Relaxed structures: P4/mbm V3B2(100) on P42/mbc PdSe(001)

8 cells of V3B2(100) on 1 of PdSe(001), with [010] along [100]; the film is strained by +2.2% and −3.0% in the plane and +0.4% along its normal. The learned potential PET-MAD placed the film on the substrate, for up to three pairs of terminations. DFT then relaxed up to 6 Å on each side of the interface, with the rest of the substrate held and the rest of the film rigid, and the same atoms of each slab alone.

The interface (64 B, 84 Pd, 84 Se and 96 V atoms), relaxed in r2SCAN+rVV10:
328
Lattice="11.6486 0 0 0 11.6486 0 0 0 48" pbc="T T F"
Pd 10.362 0.346 6.61
Pd 1.305 11.258 6.624
Pd 8.45 2.613 6.975
Pd 3.193 8.982 6.987
Se 1.117 4.652 7.699
Se 7.827 4.783 7.73
Se 10.528 6.954 7.708
Se 2.097 1.542 7.77
Se 3.822 6.82 7.752
Se 9.543 10.087 7.772
Se 6.909 1.041 7.911
Se 4.728 10.583 7.887
Se 4.578 3.84 8.018
Pd 10.295 4.548 7.965
Pd 1.351 7.054 7.98
Se 7.072 7.784 8.017
Pd 4.485 1.405 8.079
Pd 7.15 10.222 8.061
Se 10.492 2.104 8.157
Se 1.147 9.497 8.164
Pd 2.668 4.202 9.566
Pd 6.356 4.334 9.649
Pd 8.984 7.452 9.568
Pd 0.622 1.546 9.736
Pd 8.55 1.649 9.667
Pd 5.296 7.303 9.657
Pd 3.091 9.992 9.658
Pd 11.021 10.093 9.737
Se 4.518 3.783 11.189
Se 7.135 7.867 11.191
Se 10.388 2.063 11.269
Se 1.26 9.584 11.269
Se 6.963 1.124 11.399
Pd 4.521 1.325 11.366
Pd 10.325 4.515 11.412
Se 1.119 4.692 11.369
Se 10.53 6.956 11.372
Pd 1.322 7.13 11.409
Pd 7.124 10.322 11.374
Se 4.683 10.523 11.388
Se 2.105 1.283 11.616
Se 7.883 4.546 11.58
Se 3.765 7.102 11.582
Se 9.54 10.367 11.618
Pd 10.135 0.525 13.15
Pd 7.484 2.697 13.15
Pd 1.66 3.127 13.15
Pd 4.311 5.299 13.15
Pd 7.338 6.35 13.15
Pd 9.989 8.522 13.15
Pd 4.165 8.951 13.15
Pd 1.513 11.123 13.15
Se 2.063 1.281 14.731
Se 7.888 4.544 14.731
Se 3.761 7.105 14.731
Se 9.585 10.368 14.731
Se 6.948 1.124 14.907
Pd 4.51 1.314 14.907
Pd 10.335 4.51 14.907
Se 1.124 4.7 14.907
Se 10.525 6.948 14.907
Pd 1.314 7.138 14.907
Pd 7.138 10.335 14.907
Se 4.7 10.525 14.907
Se 10.368 2.063 15.082
Se 4.544 3.761 15.082
Se 7.105 7.888 15.082
Se 1.281 9.585 15.082
Pd 0.525 1.513 16.663
Pd 8.522 1.66 16.663
Pd 2.697 4.165 16.663
Pd 6.35 4.311 16.663
Pd 5.299 7.338 16.663
Pd 8.951 7.484 16.663
Pd 3.127 9.989 16.663
Pd 11.123 10.135 16.663
Se 10.368 2.063 18.244
Se 4.544 3.761 18.244
Se 7.105 7.888 18.244
Se 1.281 9.585 18.244
Se 6.948 1.124 18.419
Pd 4.51 1.314 18.419
Pd 10.335 4.51 18.419
Se 1.124 4.7 18.419
Se 10.525 6.948 18.419
Pd 1.314 7.138 18.419
Pd 7.138 10.335 18.419
Se 4.7 10.525 18.419
Se 2.063 1.281 18.595
Se 7.888 4.544 18.595
Se 3.761 7.105 18.595
Se 9.585 10.368 18.595
Pd 10.135 0.525 20.176
Pd 7.484 2.697 20.176
Pd 1.66 3.127 20.176
Pd 4.311 5.299 20.176
Pd 7.338 6.35 20.176
Pd 9.989 8.522 20.176
Pd 4.165 8.951 20.176
Pd 1.513 11.123 20.176
Se 2.063 1.281 21.757
Se 7.888 4.544 21.757
Se 3.761 7.105 21.757
Se 9.585 10.368 21.757
Se 6.948 1.124 21.932
Pd 4.51 1.314 21.932
Pd 10.335 4.51 21.932
Se 1.124 4.7 21.932
Se 10.525 6.948 21.932
Pd 1.314 7.138 21.932
Pd 7.138 10.335 21.932
Se 4.7 10.525 21.932
Se 10.368 2.063 22.107
Se 4.544 3.761 22.107
Se 7.105 7.888 22.107
Se 1.281 9.585 22.107
Pd 0.525 1.513 23.689
Pd 8.522 1.66 23.689
Pd 2.697 4.165 23.689
Pd 6.35 4.311 23.689
Pd 5.299 7.338 23.689
Pd 8.951 7.484 23.689
Pd 3.127 9.989 23.689
Pd 11.123 10.135 23.689
Se 7.136 7.845 25.23
Se 1.269 9.503 25.179
Pd 4.523 1.251 25.323
Se 10.375 1.99 25.3
Se 4.599 3.698 25.293
Se 6.954 1.031 25.372
Se 1.094 4.563 25.416
Pd 1.336 7.047 25.419
Se 2.098 1.197 25.507
Se 7.927 4.383 25.545
Pd 10.334 4.444 25.544
Pd 7.183 10.261 25.535
Se 10.496 6.975 25.641
Se 4.67 10.449 25.614
Se 3.811 7.269 25.728
Se 9.675 10.325 25.777
Pd 3.179 5.182 26.787
Pd 7.6 6.258 27.013
Pd 1.486 11.024 27.056
Pd 7.682 2.505 27.164
Pd 1.632 2.934 27.173
Pd 10.413 0.494 27.273
Pd 11.091 8.937 27.359
Pd 3.516 9.157 27.489
Pd 5.516 4.109 27.684
Pd 5.14 6.94 27.817
Pd 11.501 6.114 27.853
Se 7.36 0.465 28.496
Se 2.212 1.028 28.681
Se 7.726 4.484 28.822
Se 1.494 8.127 28.764
Se 1.633 4.785 28.875
Se 7.344 7.929 28.856
Se 11.056 1.998 29.329
Se 5.175 10.189 29.396
Se 11.086 10.532 29.423
Pd 10.226 4.304 29.532
Pd 4.499 0.974 29.682
Se 4.33 3.417 29.948
Se 10.021 6.753 29.99
Pd 8.642 2.054 30.137
Se 4.283 6.559 30.076
Pd 2.823 10.507 30.122
Pd 8.71 10.675 30.145
V 0.883 6.312 30.688
V 6.746 6.388 30.748
V 0.854 0.525 30.791
V 0.931 3.484 30.794
V 6.677 0.488 30.877
V 6.641 3.635 30.858
V 0.842 9.095 30.9
V 6.757 9.088 30.892
B 3.111 0.58 31.579
B 8.938 3.57 31.627
B 3.01 6.413 31.645
B 8.928 0.557 31.65
B 3.075 3.462 31.661
B 8.88 6.387 31.676
B 3.042 9.208 31.73
B 8.923 9.233 31.718
V 10.661 2.033 31.962
V 4.833 4.935 31.972
V 10.687 4.945 32.025
V 4.855 7.848 32.042
V 4.819 10.744 31.98
V 10.643 10.696 32.009
V 4.837 2.021 32.061
V 10.671 7.834 32.073
V 1.879 1.99 32.715
V 7.677 2.025 32.733
V 1.866 4.914 32.744
V 1.856 10.738 32.738
V 7.687 4.927 32.756
V 1.847 7.829 32.799
V 7.689 7.835 32.792
V 7.692 10.738 32.759
B 0.219 0.545 33.088
B 6.054 0.548 33.122
B 0.231 3.464 33.1
B 6.051 3.48 33.13
B 0.231 6.368 33.141
B 6.047 6.378 33.12
B 6.057 9.299 33.132
B 0.228 9.289 33.155
V 9.624 0.564 33.745
V 3.79 0.552 33.76
V 3.795 3.464 33.78
V 9.63 3.47 33.757
V 3.786 6.385 33.767
V 9.621 6.382 33.781
V 3.799 9.306 33.789
V 9.627 9.302 33.806
B 1.516 0.551 34.388
B 7.35 0.559 34.395
B 1.519 3.458 34.395
B 7.345 3.469 34.403
B 1.513 6.362 34.419
B 7.336 6.372 34.421
B 1.517 9.296 34.42
B 7.341 9.293 34.423
V 5.67 2.01 34.813
V 11.491 2.006 34.786
V 5.658 4.924 34.803
V 11.495 4.91 34.81
V 5.664 7.834 34.814
V 11.493 7.835 34.831
V 5.665 10.749 34.807
V 11.491 10.752 34.81
V 2.747 2.006 35.593
V 8.572 2.012 35.592
V 2.748 4.917 35.596
V 8.574 4.921 35.599
V 2.746 7.835 35.598
V 8.573 7.835 35.603
V 2.747 10.75 35.594
V 8.573 10.75 35.597
B 4.429 0.555 35.99
B 10.252 0.558 35.984
B 4.43 3.464 35.996
B 10.255 3.461 35.988
B 4.426 6.377 35.99
B 10.254 6.374 35.997
B 4.43 9.29 35.997
B 10.258 9.293 36.005
V 0.87 0.554 36.636
V 6.694 0.554 36.636
V 0.87 3.466 36.636
V 6.694 3.466 36.636
V 0.87 6.379 36.636
V 6.694 6.379 36.636
V 0.87 9.291 36.636
V 6.694 9.291 36.636
B 3.139 0.554 37.256
B 8.963 0.554 37.256
B 3.139 3.466 37.256
B 8.963 3.466 37.256
B 3.139 6.378 37.256
B 8.963 6.378 37.256
B 3.139 9.29 37.256
B 8.963 9.29 37.256
V 4.829 2.009 37.661
V 10.654 2.009 37.661
V 4.829 4.922 37.661
V 10.654 4.922 37.661
V 4.829 7.834 37.661
V 10.654 7.834 37.661
V 4.829 10.746 37.661
V 10.654 10.746 37.661
V 1.892 2.01 38.437
V 7.716 2.01 38.437
V 1.892 4.922 38.437
V 7.716 4.922 38.437
V 1.892 7.834 38.437
V 7.716 7.834 38.437
V 1.892 10.747 38.437
V 7.716 10.747 38.437
B 0.226 0.554 38.898
B 6.05 0.554 38.898
B 0.226 3.466 38.898
B 6.05 3.466 38.898
B 0.226 6.378 38.898
B 6.05 6.378 38.898
B 0.226 9.29 38.898
B 6.05 9.29 38.898
V 3.787 0.554 39.441
V 9.611 0.554 39.441
V 3.787 3.466 39.441
V 9.611 3.466 39.441
V 3.787 6.378 39.441
V 9.611 6.378 39.441
V 3.787 9.29 39.441
V 9.611 9.29 39.441
B 1.567 0.554 40.122
B 7.391 0.554 40.122
B 1.567 3.466 40.122
B 7.391 3.466 40.122
B 1.567 6.379 40.122
B 7.391 6.379 40.122
B 1.567 9.291 40.122
B 7.391 9.291 40.122
V 5.697 2.01 40.561
V 11.522 2.01 40.561
V 5.697 4.922 40.561
V 11.522 4.922 40.561
V 5.697 7.834 40.561
V 11.522 7.834 40.561
V 5.697 10.746 40.561
V 11.522 10.746 40.561
V 2.867 2.011 41.236
V 8.691 2.011 41.236
V 2.867 4.923 41.236
V 8.691 4.923 41.236
V 2.867 7.835 41.236
V 8.691 7.835 41.236
V 2.867 10.747 41.236
V 8.691 10.747 41.236
B 4.387 0.554 41.485
B 10.211 0.554 41.485
B 4.387 3.466 41.485
B 10.211 3.466 41.485
B 4.387 6.378 41.485
B 10.211 6.378 41.485
B 4.387 9.29 41.485
B 10.211 9.29 41.485

The strained slab of P4/mbm V3B2(100) alone (64 B and 96 V atoms), relaxed in r2SCAN+rVV10:
160
Lattice="11.6486 0 0 0 11.6486 0 0 0 24" pbc="T T F"
V 1.127 0.501 6.744
V 6.952 0.501 6.744
V 1.127 3.413 6.744
V 6.952 3.413 6.744
V 1.127 6.325 6.744
V 6.952 6.325 6.744
V 1.127 9.237 6.744
V 6.952 9.237 6.744
B 3.276 0.501 7.407
B 9.1 0.501 7.407
B 3.276 3.413 7.407
B 9.1 3.413 7.407
B 3.276 6.326 7.407
B 9.1 6.326 7.407
B 3.276 9.238 7.407
B 9.1 9.238 7.407
V 4.941 1.957 7.712
V 10.765 1.957 7.712
V 4.941 4.87 7.712
V 10.765 4.87 7.712
V 4.941 7.782 7.712
V 10.765 7.782 7.712
V 4.941 10.694 7.712
V 10.765 10.694 7.712
V 2.011 1.957 8.482
V 7.836 1.957 8.482
V 2.011 4.87 8.482
V 7.836 4.87 8.482
V 2.011 7.782 8.482
V 7.836 7.782 8.482
V 2.011 10.694 8.482
V 7.836 10.694 8.482
B 0.351 0.501 8.874
B 6.176 0.501 8.874
B 0.351 3.413 8.874
B 6.176 3.413 8.874
B 0.351 6.325 8.874
B 6.176 6.325 8.874
B 0.351 9.238 8.874
B 6.176 9.238 8.874
V 3.946 0.501 9.538
V 9.77 0.501 9.538
V 3.946 3.413 9.538
V 9.77 3.413 9.538
V 3.946 6.325 9.538
V 9.77 6.325 9.538
V 3.946 9.238 9.538
V 9.77 9.238 9.538
B 1.657 0.501 10.169
B 7.481 0.501 10.169
B 1.657 3.413 10.169
B 7.481 3.413 10.169
B 1.657 6.326 10.169
B 7.481 6.326 10.169
B 1.657 9.238 10.169
B 7.481 9.238 10.169
V 5.808 1.957 10.56
V 11.632 1.957 10.56
V 5.808 4.87 10.56
V 11.632 4.87 10.56
V 5.808 7.782 10.56
V 11.632 7.782 10.56
V 5.808 10.694 10.56
V 11.632 10.694 10.56
V 2.887 1.957 11.351
V 8.712 1.957 11.351
V 2.887 4.87 11.351
V 8.712 4.87 11.351
V 2.887 7.782 11.351
V 8.712 7.782 11.351
V 2.887 10.694 11.351
V 8.712 10.694 11.351
B 4.569 0.501 11.752
B 10.393 0.501 11.752
B 4.569 3.413 11.752
B 10.393 3.413 11.752
B 4.569 6.325 11.752
B 10.393 6.325 11.752
B 4.569 9.238 11.752
B 10.393 9.238 11.752
V 1.007 0.502 12.393
V 6.832 0.502 12.393
V 1.007 3.414 12.393
V 6.832 3.414 12.393
V 1.007 6.326 12.393
V 6.832 6.326 12.393
V 1.007 9.238 12.393
V 6.832 9.238 12.393
B 3.276 0.501 13.013
B 9.101 0.501 13.013
B 3.276 3.413 13.013
B 9.101 3.413 13.013
B 3.276 6.326 13.013
B 9.101 6.326 13.013
B 3.276 9.238 13.013
B 9.101 9.238 13.013
V 4.967 1.957 13.418
V 10.791 1.957 13.418
V 4.967 4.869 13.418
V 10.791 4.869 13.418
V 4.967 7.781 13.418
V 10.791 7.781 13.418
V 4.967 10.693 13.418
V 10.791 10.693 13.418
V 2.029 1.958 14.194
V 7.853 1.958 14.194
V 2.029 4.87 14.194
V 7.853 4.87 14.194
V 2.029 7.782 14.194
V 7.853 7.782 14.194
V 2.029 10.694 14.194
V 7.853 10.694 14.194
B 0.363 0.501 14.655
B 6.188 0.501 14.655
B 0.363 3.413 14.655
B 6.188 3.413 14.655
B 0.363 6.326 14.655
B 6.188 6.326 14.655
B 0.363 9.238 14.655
B 6.188 9.238 14.655
V 3.924 0.501 15.198
V 9.748 0.501 15.198
V 3.924 3.413 15.198
V 9.748 3.413 15.198
V 3.924 6.325 15.198
V 9.748 6.325 15.198
V 3.924 9.238 15.198
V 9.748 9.238 15.198
B 1.704 0.502 15.879
B 7.528 0.502 15.879
B 1.704 3.414 15.879
B 7.528 3.414 15.879
B 1.704 6.326 15.879
B 7.528 6.326 15.879
B 1.704 9.238 15.879
B 7.528 9.238 15.879
V 0.01 1.957 16.318
V 5.835 1.957 16.318
V 0.01 4.869 16.318
V 5.835 4.869 16.318
V 0.01 7.781 16.318
V 5.835 7.781 16.318
V 0.01 10.694 16.318
V 5.835 10.694 16.318
V 3.004 1.958 16.993
V 8.829 1.958 16.993
V 3.004 4.87 16.993
V 8.829 4.87 16.993
V 3.004 7.783 16.993
V 8.829 7.783 16.993
V 3.004 10.695 16.993
V 8.829 10.695 16.993
B 4.524 0.501 17.242
B 10.349 0.501 17.242
B 4.524 3.413 17.242
B 10.349 3.413 17.242
B 4.524 6.326 17.242
B 10.349 6.326 17.242
B 4.524 9.238 17.242
B 10.349 9.238 17.242

The interface (64 B, 84 Pd, 84 Se and 96 V atoms), relaxed in r2SCAN+rVV10:
328
Lattice="11.6486 0 0 0 11.6486 0 0 0 48" pbc="T T F"
Pd 10.362 0.346 6.716
Pd 1.305 11.258 6.73
Pd 8.45 2.613 7.082
Pd 3.193 8.982 7.093
Se 1.117 4.652 7.805
Se 7.827 4.783 7.836
Se 10.528 6.954 7.814
Se 2.097 1.542 7.876
Se 3.822 6.82 7.858
Se 9.543 10.087 7.878
Se 6.909 1.041 8.018
Se 4.728 10.583 7.993
Se 4.578 3.84 8.125
Pd 10.295 4.548 8.071
Pd 1.351 7.054 8.087
Se 7.072 7.784 8.123
Pd 4.485 1.405 8.186
Pd 7.15 10.222 8.167
Se 10.492 2.104 8.263
Se 1.147 9.497 8.27
Pd 2.668 4.202 9.672
Pd 8.984 7.452 9.674
Pd 0.622 1.546 9.842
Pd 8.55 1.649 9.773
Pd 6.356 4.334 9.755
Pd 5.296 7.303 9.764
Pd 3.091 9.992 9.764
Pd 11.021 10.093 9.843
Se 4.518 3.783 11.296
Se 7.135 7.867 11.297
Se 10.388 2.063 11.375
Se 1.26 9.584 11.375
Se 6.963 1.124 11.505
Pd 4.521 1.325 11.473
Pd 10.325 4.515 11.518
Se 1.119 4.692 11.476
Se 10.53 6.956 11.478
Pd 1.322 7.13 11.515
Pd 7.124 10.322 11.481
Se 4.683 10.523 11.494
Se 2.105 1.283 11.723
Se 7.883 4.546 11.686
Se 3.765 7.102 11.689
Se 9.54 10.367 11.725
Pd 10.135 0.525 13.257
Pd 7.484 2.697 13.257
Pd 1.66 3.127 13.257
Pd 4.311 5.299 13.257
Pd 7.338 6.35 13.257
Pd 9.989 8.522 13.257
Pd 4.165 8.951 13.257
Pd 1.513 11.123 13.257
Se 2.063 1.281 14.838
Se 7.888 4.544 14.838
Se 3.761 7.105 14.838
Se 9.585 10.368 14.838
Se 6.948 1.124 15.013
Pd 4.51 1.314 15.013
Pd 10.335 4.51 15.013
Se 1.124 4.7 15.013
Se 10.525 6.948 15.013
Pd 1.314 7.138 15.013
Pd 7.138 10.335 15.013
Se 4.7 10.525 15.013
Se 10.368 2.063 15.188
Se 4.544 3.761 15.188
Se 7.105 7.888 15.188
Se 1.281 9.585 15.188
Pd 0.525 1.513 16.769
Pd 8.522 1.66 16.769
Pd 2.697 4.165 16.769
Pd 6.35 4.311 16.769
Pd 5.299 7.338 16.769
Pd 8.951 7.484 16.769
Pd 3.127 9.989 16.769
Pd 11.123 10.135 16.769
Se 10.368 2.063 18.35
Se 4.544 3.761 18.35
Se 7.105 7.888 18.35
Se 1.281 9.585 18.35
Se 6.948 1.124 18.526
Pd 4.51 1.314 18.526
Pd 10.335 4.51 18.526
Se 1.124 4.7 18.526
Se 10.525 6.948 18.526
Pd 1.314 7.138 18.526
Pd 7.138 10.335 18.526
Se 4.7 10.525 18.526
Se 2.063 1.281 18.701
Se 7.888 4.544 18.701
Se 3.761 7.105 18.701
Se 9.585 10.368 18.701
Pd 10.135 0.525 20.282
Pd 7.484 2.697 20.282
Pd 1.66 3.127 20.282
Pd 4.311 5.299 20.282
Pd 7.338 6.35 20.282
Pd 9.989 8.522 20.282
Pd 4.165 8.951 20.282
Pd 1.513 11.123 20.282
Se 2.063 1.281 21.863
Se 7.888 4.544 21.863
Se 3.761 7.105 21.863
Se 9.585 10.368 21.863
Se 6.948 1.124 22.038
Pd 4.51 1.314 22.038
Pd 10.335 4.51 22.038
Se 1.124 4.7 22.038
Se 10.525 6.948 22.038
Pd 1.314 7.138 22.038
Pd 7.138 10.335 22.038
Se 4.7 10.525 22.038
Se 10.368 2.063 22.214
Se 4.544 3.761 22.214
Se 7.105 7.888 22.214
Se 1.281 9.585 22.214
Pd 0.525 1.513 23.795
Pd 8.522 1.66 23.795
Pd 2.697 4.165 23.795
Pd 6.35 4.311 23.795
Pd 5.299 7.338 23.795
Pd 8.951 7.484 23.795
Pd 3.127 9.989 23.795
Pd 11.123 10.135 23.795
Se 7.082 7.914 25.292
Se 10.389 2.041 25.381
Se 4.541 3.813 25.378
Se 1.265 9.581 25.447
Pd 7.093 10.379 25.449
Pd 4.512 1.38 25.539
Se 6.939 1.225 25.606
Se 7.898 4.52 25.622
Pd 10.355 4.48 25.643
Se 1.152 4.669 25.642
Se 10.535 6.943 25.648
Pd 1.353 7.108 25.624
Se 9.531 10.461 25.555
Se 4.659 10.564 25.615
Se 2.086 1.334 25.707
Se 3.781 7.129 25.798
Pd 10.534 0.29 27.128
Pd 7.291 6.311 27.129
Pd 10.558 9 27.196
Pd 3.704 9.079 27.304
Pd 7.529 2.88 27.351
Pd 1.962 3.179 27.397
Pd 4.414 5.346 27.36
Pd 1.734 11.163 27.353
Pd 8.085 10.445 28.001
Se 8.441 8.098 28.253
Pd 2.561 6.993 28.684
Se 2.786 1.264 28.789
Se 5.322 7.175 28.837
Se 8.18 1.081 28.858
Pd 5.203 1.81 28.873
Se 11.388 1.632 29.027
Pd 11.004 5.303 28.962
Se 8.437 5.16 29.172
Se 5.498 10.91 29.231
Se 11.622 7.724 29.285
Se 1.671 4.639 29.411
Se 4.599 4.197 29.679
Se 1.437 10.305 29.809
Se 9.915 10.319 29.946
Pd 7.007 3.307 30.228
Pd 4.011 9.038 30.18
Pd 7.06 8.998 30.19
Pd 9.931 3.295 30.252
V 9.924 0.803 30.904
V 1.252 0.877 30.869
V 4.098 6.46 30.926
V 4.103 0.587 31.014
V 7.004 0.603 30.963
V 1.234 6.434 30.997
V 7.024 6.386 30.979
V 9.885 6.44 30.997
B 11.385 8.043 31.348
B 5.543 2.143 31.393
B 2.622 7.984 31.415
B 5.56 8.048 31.422
B 8.483 7.984 31.424
B 2.736 2.204 31.506
B 8.441 2.266 31.47
B 11.418 2.308 31.466
V 2.684 4.463 31.768
V 11.451 10.389 31.807
V 5.534 4.536 31.946
V 8.47 4.573 31.946
V 11.436 4.571 31.888
V 2.619 10.362 31.91
V 5.552 10.371 31.895
V 8.508 10.365 31.9
B 2.66 0.917 32.627
B 5.567 0.912 32.626
B 8.47 0.947 32.585
B 11.397 0.953 32.55
B 2.673 6.725 32.608
B 5.559 6.766 32.586
B 8.454 6.756 32.637
B 11.387 6.768 32.566
V 9.928 8.47 32.948
V 4.135 2.635 32.992
V 1.22 2.693 32.959
V 7.006 2.659 33.008
V 9.935 2.685 33.007
V 1.21 8.464 32.956
V 4.103 8.48 32.984
V 7.017 8.481 32.98
V 1.191 11.385 33.741
V 9.944 11.389 33.737
V 4.113 5.549 33.765
V 1.207 5.561 33.757
V 7.011 5.567 33.791
V 9.944 5.575 33.769
V 4.107 11.377 33.787
V 7.032 11.374 33.78
B 2.666 3.9 34.137
B 8.484 9.71 34.147
B 11.392 9.715 34.126
B 5.568 3.889 34.173
B 8.474 3.9 34.171
B 11.401 3.905 34.151
B 2.65 9.711 34.151
B 5.563 9.709 34.156
V 2.656 1.615 34.815
V 5.57 1.603 34.82
V 8.48 1.615 34.807
V 11.396 1.618 34.793
V 2.656 7.436 34.808
V 5.562 7.439 34.804
V 8.478 7.441 34.815
V 11.388 7.439 34.787
B 2.656 5.171 35.425
B 5.562 5.177 35.438
B 8.482 5.179 35.438
B 11.4 5.182 35.428
B 2.647 10.995 35.429
B 5.569 10.991 35.435
B 8.489 10.998 35.423
B 11.391 10.998 35.414
V 1.202 3.491 35.807
V 4.111 3.49 35.819
V 7.023 3.497 35.823
V 9.938 3.499 35.815
V 1.197 9.313 35.808
V 4.108 9.316 35.817
V 7.025 9.318 35.814
V 9.939 9.314 35.805
V 1.2 0.579 36.636
V 4.112 0.579 36.636
V 7.024 0.579 36.636
V 9.936 0.579 36.636
V 1.2 6.404 36.636
V 4.112 6.404 36.636
V 7.024 6.404 36.636
V 9.936 6.404 36.636
B 2.655 2.256 37.026
B 5.568 2.256 37.026
B 8.48 2.256 37.026
B 11.392 2.256 37.026
B 2.655 8.08 37.026
B 5.568 8.08 37.026
B 8.48 8.08 37.026
B 11.392 8.08 37.026
V 2.655 4.523 37.638
V 5.567 4.523 37.638
V 8.48 4.523 37.638
V 11.392 4.523 37.638
V 2.655 10.347 37.638
V 5.567 10.347 37.638
V 8.48 10.347 37.638
V 11.392 10.347 37.638
B 2.655 0.974 38.303
B 5.567 0.974 38.303
B 8.48 0.974 38.303
B 11.392 0.974 38.303
B 2.655 6.798 38.303
B 5.567 6.798 38.303
B 8.48 6.798 38.303
B 11.392 6.798 38.303
V 1.2 2.632 38.683
V 4.112 2.632 38.683
V 7.024 2.632 38.683
V 9.936 2.632 38.683
V 1.2 8.456 38.683
V 4.112 8.456 38.683
V 7.024 8.456 38.683
V 9.936 8.456 38.683
V 1.199 5.561 39.461
V 4.111 5.561 39.461
V 7.023 5.561 39.461
V 9.935 5.561 39.461
V 1.199 11.385 39.461
V 4.111 11.385 39.461
V 7.023 11.385 39.461
V 9.935 11.385 39.461
B 2.656 3.833 39.83
B 5.569 3.833 39.83
B 8.481 3.833 39.83
B 11.393 3.833 39.83
B 2.656 9.657 39.83
B 5.569 9.657 39.83
B 8.481 9.657 39.83
B 11.393 9.657 39.83
V 2.657 1.603 40.618
V 5.569 1.603 40.618
V 8.481 1.603 40.618
V 11.394 1.603 40.618
V 2.657 7.428 40.618
V 5.569 7.428 40.618
V 8.481 7.428 40.618
V 11.394 7.428 40.618
B 2.655 5.102 41.01
B 5.567 5.102 41.01
B 8.479 5.102 41.01
B 11.392 5.102 41.01
B 2.655 10.926 41.01
B 5.567 10.926 41.01
B 8.479 10.926 41.01
B 11.392 10.926 41.01
V 1.2 3.619 41.401
V 4.112 3.619 41.401
V 7.024 3.619 41.401
V 9.936 3.619 41.401
V 1.2 9.443 41.401
V 4.112 9.443 41.401
V 7.024 9.443 41.401
V 9.936 9.443 41.401

The strained slab of P4/mbm V3B2(100) alone (64 B and 96 V atoms), relaxed in r2SCAN+rVV10:
160
Lattice="11.6486 0 0 0 11.6486 0 0 0 24" pbc="T T F"
V 1.171 0.59 6.815
V 4.083 0.589 6.815
V 6.996 0.589 6.815
V 9.908 0.59 6.815
V 1.171 6.414 6.815
V 4.083 6.414 6.815
V 6.996 6.413 6.815
V 9.908 6.414 6.815
B 2.628 2.089 7.198
B 5.54 2.089 7.198
B 8.452 2.089 7.198
B 11.364 2.089 7.198
B 2.627 7.913 7.198
B 5.54 7.913 7.198
B 8.452 7.913 7.198
B 11.364 7.913 7.198
V 2.627 4.46 7.608
V 5.54 4.46 7.608
V 8.452 4.46 7.608
V 11.364 4.46 7.607
V 2.627 10.284 7.608
V 5.54 10.284 7.608
V 8.452 10.284 7.607
V 11.364 10.284 7.608
B 2.627 0.836 8.402
B 5.54 0.836 8.402
B 8.452 0.836 8.402
B 11.364 0.836 8.402
B 2.627 6.66 8.402
B 5.54 6.66 8.402
B 8.452 6.66 8.402
B 11.364 6.66 8.402
V 1.171 2.59 8.74
V 4.083 2.59 8.74
V 6.996 2.59 8.74
V 9.908 2.59 8.74
V 1.171 8.414 8.74
V 4.083 8.414 8.74
V 6.996 8.414 8.74
V 9.908 8.414 8.74
V 1.171 5.468 9.54
V 4.084 5.468 9.54
V 6.996 5.468 9.54
V 9.908 5.468 9.54
V 1.171 11.292 9.54
V 4.084 11.292 9.54
V 6.996 11.292 9.54
V 9.908 11.292 9.54
B 2.627 3.813 9.916
B 5.54 3.813 9.916
B 8.452 3.813 9.916
B 11.364 3.813 9.916
B 2.627 9.638 9.916
B 5.54 9.638 9.916
B 8.452 9.638 9.916
B 11.364 9.638 9.916
V 2.627 1.537 10.573
V 5.54 1.537 10.573
V 8.452 1.537 10.573
V 11.364 1.537 10.573
V 2.627 7.362 10.573
V 5.54 7.362 10.573
V 8.452 7.362 10.573
V 11.364 7.362 10.573
B 2.627 5.092 11.197
B 5.54 5.092 11.197
B 8.452 5.092 11.197
B 11.364 5.092 11.197
B 2.627 10.916 11.197
B 5.54 10.916 11.197
B 8.452 10.916 11.197
B 11.364 10.916 11.197
V 1.171 3.41 11.585
V 4.083 3.41 11.585
V 6.996 3.41 11.585
V 9.908 3.41 11.585
V 1.171 9.234 11.585
V 4.083 9.234 11.585
V 6.996 9.234 11.585
V 9.908 9.234 11.585
V 1.172 0.501 12.406
V 4.084 0.501 12.406
V 6.996 0.501 12.406
V 9.908 0.501 12.406
V 1.172 6.325 12.406
V 4.084 6.325 12.406
V 6.996 6.325 12.406
V 9.908 6.325 12.406
B 2.627 2.178 12.796
B 5.539 2.178 12.796
B 8.451 2.178 12.796
B 11.364 2.178 12.796
B 2.627 8.002 12.796
B 5.539 8.002 12.796
B 8.451 8.002 12.796
B 11.364 8.002 12.796
V 2.627 4.444 13.408
V 5.539 4.444 13.408
V 8.451 4.444 13.408
V 11.364 4.444 13.408
V 2.627 10.268 13.408
V 5.539 10.268 13.408
V 8.451 10.268 13.408
V 11.364 10.268 13.408
B 2.627 0.895 14.074
B 5.539 0.895 14.074
B 8.451 0.895 14.074
B 11.364 0.895 14.074
B 2.627 6.72 14.074
B 5.539 6.72 14.074
B 8.451 6.72 14.074
B 11.364 6.72 14.074
V 1.171 2.554 14.453
V 4.083 2.554 14.453
V 6.996 2.554 14.453
V 9.908 2.554 14.453
V 1.171 8.378 14.453
V 4.083 8.378 14.453
V 6.996 8.378 14.453
V 9.908 8.378 14.453
V 1.171 5.482 15.232
V 4.083 5.482 15.232
V 6.995 5.482 15.232
V 9.907 5.482 15.232
V 1.171 11.307 15.232
V 4.083 11.307 15.232
V 6.995 11.307 15.232
V 9.907 11.307 15.232
B 2.628 3.755 15.601
B 5.54 3.755 15.601
B 8.453 3.755 15.601
B 11.365 3.755 15.601
B 2.628 9.579 15.601
B 5.54 9.579 15.601
B 8.453 9.579 15.601
B 11.365 9.579 15.601
V 2.629 1.525 16.388
V 5.541 1.525 16.388
V 8.453 1.525 16.388
V 11.365 1.525 16.388
V 2.629 7.349 16.388
V 5.541 7.349 16.388
V 8.453 7.349 16.388
V 11.365 7.349 16.388
B 2.627 5.024 16.781
B 5.539 5.024 16.781
B 8.451 5.024 16.781
B 11.363 5.024 16.781
B 2.627 10.848 16.781
B 5.539 10.848 16.781
B 8.451 10.848 16.781
B 11.363 10.848 16.781
V 1.171 3.54 17.171
V 4.083 3.54 17.171
V 6.996 3.54 17.171
V 9.908 3.54 17.171
V 1.171 9.365 17.171
V 4.083 9.365 17.171
V 6.996 9.365 17.171
V 9.908 9.365 17.171
